Relaxed structures: P4mm BaTiO3(100) on F-43m CdS(100)

2 cells of BaTiO3(100) on 2 of CdS(100), with [01-1] along [001]; the film is strained by +4.2% and +2.6% in the plane and −2.0% along its normal. The learned potential PET-MAD placed the film on the substrate, for up to three pairs of terminations. DFT then relaxed up to 6 Å on each side of the interface, with the rest of the substrate held and the rest of the film rigid, and the same atoms of each slab alone.

The interface (10 Ba, 16 Cd, 30 O, 16 S and 10 Ti atoms), relaxed in r2SCAN+rVV10:
82
Lattice="4.1451 4.1451 0 -4.1451 4.1451 0 0 0 53.76" pbc="T T F"
Cd 0.002 8.282 6.501
S -1.817 4.143 6.701
S 1.823 4.144 6.705
Cd -2.072 2.071 8.195
Cd -2.072 6.214 8.192
S 0.001 2.061 9.677
S 0 6.23 9.677
Cd 0 0 11.127
Cd 0 4.145 11.127
S -2.072 4.145 12.592
S 2.072 4.145 12.592
Cd -2.072 2.072 14.058
Cd 2.073 2.073 14.058
S 0 2.072 15.523
S 0 6.218 15.523
Cd 0 0 16.989
Cd 0 4.145 16.989
S -2.072 4.145 18.454
S 2.072 4.145 18.454
Cd -2.072 2.072 19.92
Cd 2.072 2.072 19.92
S 0 2.072 21.385
S 0 6.218 21.385
Cd 0 0 22.851
Cd 0 4.145 22.851
S 2.058 4.141 24.297
S -2.06 4.155 24.315
Cd 2.03 2.094 25.793
Cd 2.01 6.201 25.763
S -0.045 1.815 27.22
S -0.023 6.523 27.223
Cd -0.196 4.157 27.699
O -1.928 2.102 29.841
O 0.178 4.357 29.825
O -2.12 6.165 29.821
Ti 0.289 1.758 29.885
O -3.971 4.101 29.923
Ti 0.442 6.217 29.904
Ba 2.266 4.007 31.688
Ba -1.741 4.099 31.715
O 0.11 2.064 31.763
O 0.178 6.253 31.765
Ti 0.329 1.869 33.713
O -1.956 2.041 33.721
O -3.946 4.189 33.714
O 0.208 4.229 33.704
Ti 0.367 6.058 33.728
O -1.987 6.179 33.694
O 0.15 2.084 35.649
Ba -1.801 4.043 35.647
Ba 2.344 4.043 35.647
O 0.15 6.229 35.649
Ti 0.344 1.89 37.595
O -1.971 2.054 37.597
O -3.942 4.21 37.597
O 0.203 4.21 37.597
Ti 0.344 6.035 37.595
O -1.971 6.199 37.597
O 0.15 2.084 39.547
Ba -1.801 4.043 39.544
Ba 2.344 4.043 39.544
O 0.15 6.229 39.547
Ti 0.344 1.89 41.493
O -1.971 2.054 41.495
O -3.942 4.21 41.495
O 0.203 4.21 41.495
Ti 0.344 6.035 41.493
O -1.971 6.199 41.495
O 0.146 2.09 43.426
Ba -1.799 4.036 43.417
Ba 2.346 4.036 43.417
O 0.146 6.235 43.426
Ti 0.331 1.905 45.42
O -1.943 2.021 45.405
O -3.928 4.181 45.405
O 0.217 4.181 45.405
Ti 0.332 6.051 45.42
O -1.943 6.166 45.405
Ba -1.773 4.016 47.201
Ba 2.372 4.016 47.201
O 0.133 2.101 47.275
O 0.133 6.246 47.275

The strained slab of P4mm BaTiO3(100) alone (10 Ba, 30 O and 10 Ti atoms), relaxed in r2SCAN+rVV10:
50
Lattice="4.1451 4.1451 0 -4.1451 4.1451 0 0 0 30.72" pbc="T T F"
O -1.925 2.115 6.645
O 1.951 2.097 6.63
O -4.027 4.158 6.646
O 0.135 4.426 6.631
Ti 0.213 1.822 6.756
Ti 0.41 6.165 6.756
Ba 2.253 4.016 8.488
Ba -1.783 4.124 8.489
O 0.088 2.056 8.6
O 0.176 6.29 8.6
O 0.188 4.239 10.527
O -2.007 6.192 10.527
Ti 0.314 1.876 10.562
O -1.969 2.051 10.561
O -3.962 4.202 10.561
Ti 0.357 6.064 10.562
O 0.136 2.093 12.485
Ba -1.815 4.052 12.483
Ba 2.33 4.052 12.483
O 0.136 6.238 12.485
Ti 0.33 1.899 14.432
O -1.984 2.063 14.433
O -3.956 4.218 14.434
O 0.189 4.218 14.434
Ti 0.33 6.044 14.432
O -1.984 6.208 14.433
O 0.136 2.093 16.383
Ba -1.815 4.052 16.381
Ba 2.33 4.052 16.381
O 0.136 6.238 16.383
Ti 0.33 1.899 18.329
O -1.984 2.063 18.331
O -3.956 4.218 18.331
O 0.189 4.218 18.331
Ti 0.33 6.044 18.329
O -1.984 6.208 18.331
O 0.132 2.098 20.263
Ba -1.813 4.044 20.253
Ba 2.332 4.044 20.253
O 0.132 6.243 20.263
O -1.957 2.029 22.241
O -3.942 4.189 22.241
O 0.203 4.189 22.241
O -1.957 6.174 22.241
Ti 0.318 1.914 22.257
Ti 0.318 6.059 22.257
Ba -1.787 4.024 24.038
Ba 2.358 4.024 24.038
O 0.119 2.109 24.111
O 0.119 6.254 24.111

The interface (10 Ba, 16 Cd, 30 O, 16 S and 10 Ti atoms), relaxed in r2SCAN+rVV10:
82
Lattice="4.1451 4.1451 0 -4.1451 4.1451 0 0 0 56" pbc="T T F"
Cd 0.002 8.282 7.455
S -1.817 4.143 7.656
S 1.823 4.144 7.66
Cd -2.072 2.071 9.149
Cd -2.072 6.214 9.147
S 0.001 2.061 10.632
S 0 6.23 10.632
Cd 0 0 12.082
Cd 0 4.145 12.082
S -2.072 4.145 13.547
S 2.072 4.145 13.547
Cd -2.072 2.072 15.013
Cd 2.073 2.073 15.013
S 0 2.072 16.478
S 0 6.218 16.478
Cd 0 0 17.944
Cd 0 4.145 17.944
S -2.072 4.145 19.409
S 2.072 4.145 19.409
Cd -2.072 2.072 20.875
Cd 2.072 2.072 20.875
S 0 2.072 22.34
S 0 6.218 22.34
Cd 0 0 23.806
Cd 0 4.145 23.806
S -2.061 4.141 25.262
S 2.064 4.142 25.256
Cd -2.065 6.22 26.716
Cd 2.071 6.208 26.716
S 0.008 1.818 28.21
S 0.007 6.451 28.224
Cd -0.053 4.13 28.859
O -0.18 4.159 31.037
Ba 2.004 2.008 31.148
Ba 2.041 6.125 31.138
O 3.892 4.205 31.214
O -0.129 2.165 33.021
Ti -0.02 4.014 33.031
O -2.26 4.125 32.985
O 1.823 4.126 33.016
O -0.128 6.252 33.004
Ti 0.007 8.129 32.987
O -0.191 4.177 34.969
O 3.95 4.184 34.996
Ba -2.146 6.136 34.988
Ba 2.004 6.133 34.988
O -0.137 2.157 36.919
Ti 0.004 3.982 36.917
O -2.31 4.146 36.919
O 1.835 4.146 36.919
O -0.137 6.302 36.919
Ti 0.004 8.127 36.917
O -0.19 4.176 38.868
O 3.955 4.176 38.868
Ba -2.141 6.135 38.866
Ba 2.004 6.135 38.866
O -0.137 2.157 40.817
Ti 0.004 3.982 40.815
O -2.31 4.146 40.816
O 1.835 4.146 40.816
O -0.137 6.302 40.817
Ti 0.004 8.127 40.815
O -0.19 4.176 42.766
O 3.955 4.176 42.766
Ba -2.141 6.135 42.764
Ba 2.004 6.135 42.764
O -0.14 2.161 44.704
Ti 0.011 3.978 44.688
O -2.316 4.131 44.704
O 1.829 4.131 44.704
O -0.14 6.306 44.704
Ti 0.011 8.123 44.688
O -0.191 4.181 46.647
O 3.954 4.181 46.647
Ba 1.993 1.995 46.756
Ba 1.993 6.14 46.756
Ti -0.005 3.994 48.49
Ti -0.005 8.139 48.49
O -0.179 2.216 48.6
O -2.37 4.169 48.601
O 1.774 4.169 48.601
O -0.179 6.361 48.6

The strained slab of P4mm BaTiO3(100) alone (10 Ba, 30 O and 10 Ti atoms), relaxed in r2SCAN+rVV10:
50
Lattice="4.1451 4.1451 0 -4.1451 4.1451 0 0 0 30.72" pbc="T T F"
O -0.191 4.186 6.623
O 3.957 4.186 6.622
Ba -2.111 6.108 6.701
Ba 2.034 6.11 6.701
O -0.116 2.126 8.498
Ti 0.002 3.996 8.479
O -2.274 4.114 8.499
O 1.872 4.114 8.498
O -0.116 6.271 8.498
Ti 0.001 8.141 8.479
O -0.18 4.176 10.473
O 3.965 4.176 10.473
Ba -2.133 6.13 10.496
Ba 2.012 6.13 10.496
O -0.127 2.154 12.411
Ti 0.014 3.98 12.409
O -2.3 4.144 12.41
O 1.845 4.144 12.41
O -0.127 6.299 12.411
Ti 0.014 8.125 12.409
O -0.18 4.174 14.36
O 3.965 4.174 14.36
Ba -2.131 6.133 14.358
Ba 2.014 6.133 14.358
O -0.127 2.154 16.309
Ti 0.014 3.98 16.306
O -2.3 4.144 16.308
O 1.845 4.144 16.308
O -0.127 6.299 16.309
Ti 0.014 8.125 16.306
O -0.18 4.174 18.258
O 3.965 4.174 18.258
Ba -2.131 6.133 18.256
Ba 2.014 6.133 18.256
O -0.129 2.158 20.196
Ti 0.022 3.975 20.18
O -2.305 4.128 20.196
O 1.84 4.128 20.196
O -0.129 6.303 20.196
Ti 0.021 8.12 20.18
O -0.181 4.179 22.139
O 3.965 4.179 22.139
Ba -2.142 6.138 22.248
Ba 2.003 6.138 22.248
Ti 0.005 3.992 23.982
Ti 0.005 8.137 23.982
O -0.169 2.213 24.091
O -2.36 4.167 24.093
O 1.785 4.167 24.093
O -0.169 6.358 24.091

The interface (10 Ba, 16 Cd, 30 O, 16 S and 10 Ti atoms), relaxed in r2SCAN+rVV10:
82
Lattice="4.1451 4.1451 0 -4.1451 4.1451 0 0 0 57.6" pbc="T T F"
S 1.972 4.136 6.829
Cd 2.097 2.537 8.587
Cd 2.101 5.748 8.576
S 0.008 2.068 9.99
S 0.016 6.221 9.987
Cd -4.126 4.144 11.464
Cd -0.021 4.146 11.459
S -2.072 4.145 12.917
S 2.072 4.145 12.917
Cd -2.072 2.072 14.382
Cd 2.073 2.073 14.382
S 0 2.072 15.848
S 0 6.218 15.848
Cd 0 0 17.313
Cd 0 4.145 17.313
S -2.072 4.145 18.779
S 2.072 4.145 18.779
Cd -2.072 2.072 20.244
Cd 2.072 2.072 20.244
S 0 2.072 21.71
S 0 6.218 21.71
Cd 0 0 23.175
Cd 0 4.145 23.175
S -2.072 4.145 24.641
S 2.072 4.145 24.641
Cd 2.078 2.089 26.08
Cd 2.077 6.201 26.081
S 0.007 2.069 27.573
S 0.005 6.214 27.574
Cd -3.714 4.144 28.951
Cd -0.41 4.143 28.961
S -2.067 4.116 30.69
O 0.059 0.073 33.34
O 0.197 4.246 33.329
Ba -1.803 2.027 33.365
Ba -1.794 6.159 33.362
O 0.201 2.18 35.198
Ti -3.842 4.045 35.17
Ti 0.333 4.05 35.17
O -1.965 4.168 35.172
O 2.194 4.165 35.244
O 0.199 6.318 35.211
Ba -1.816 2.045 37.178
O -4.001 4.229 37.188
O 0.126 4.226 37.191
Ba -1.82 6.178 37.177
O 0.189 2.206 39.11
Ti -3.815 4.031 39.108
Ti 0.33 4.031 39.108
O -1.984 4.196 39.11
O 2.161 4.196 39.11
O 0.189 6.351 39.11
Ba -1.815 2.039 41.057
O -4.009 4.225 41.059
O 0.136 4.225 41.059
Ba -1.815 6.184 41.057
O 0.189 2.206 43.008
Ti -3.815 4.031 43.006
Ti 0.33 4.031 43.006
O -1.984 4.196 43.007
O 2.161 4.196 43.007
O 0.189 6.351 43.008
Ba -1.815 2.039 44.955
O -4.009 4.225 44.957
O 0.136 4.225 44.957
Ba -1.815 6.184 44.955
O 0.187 2.21 46.895
Ti -3.808 4.027 46.879
Ti 0.337 4.027 46.879
O -1.989 4.18 46.895
O 2.156 4.18 46.895
O 0.187 6.355 46.895
O -4.01 4.23 48.838
O 0.135 4.23 48.838
Ba -1.826 2.044 48.947
Ba -1.826 6.189 48.947
Ti -3.824 4.043 50.681
Ti 0.321 4.043 50.681
O 0.147 2.264 50.791
O -2.044 4.218 50.792
O 2.101 4.218 50.792
O 0.147 6.41 50.791
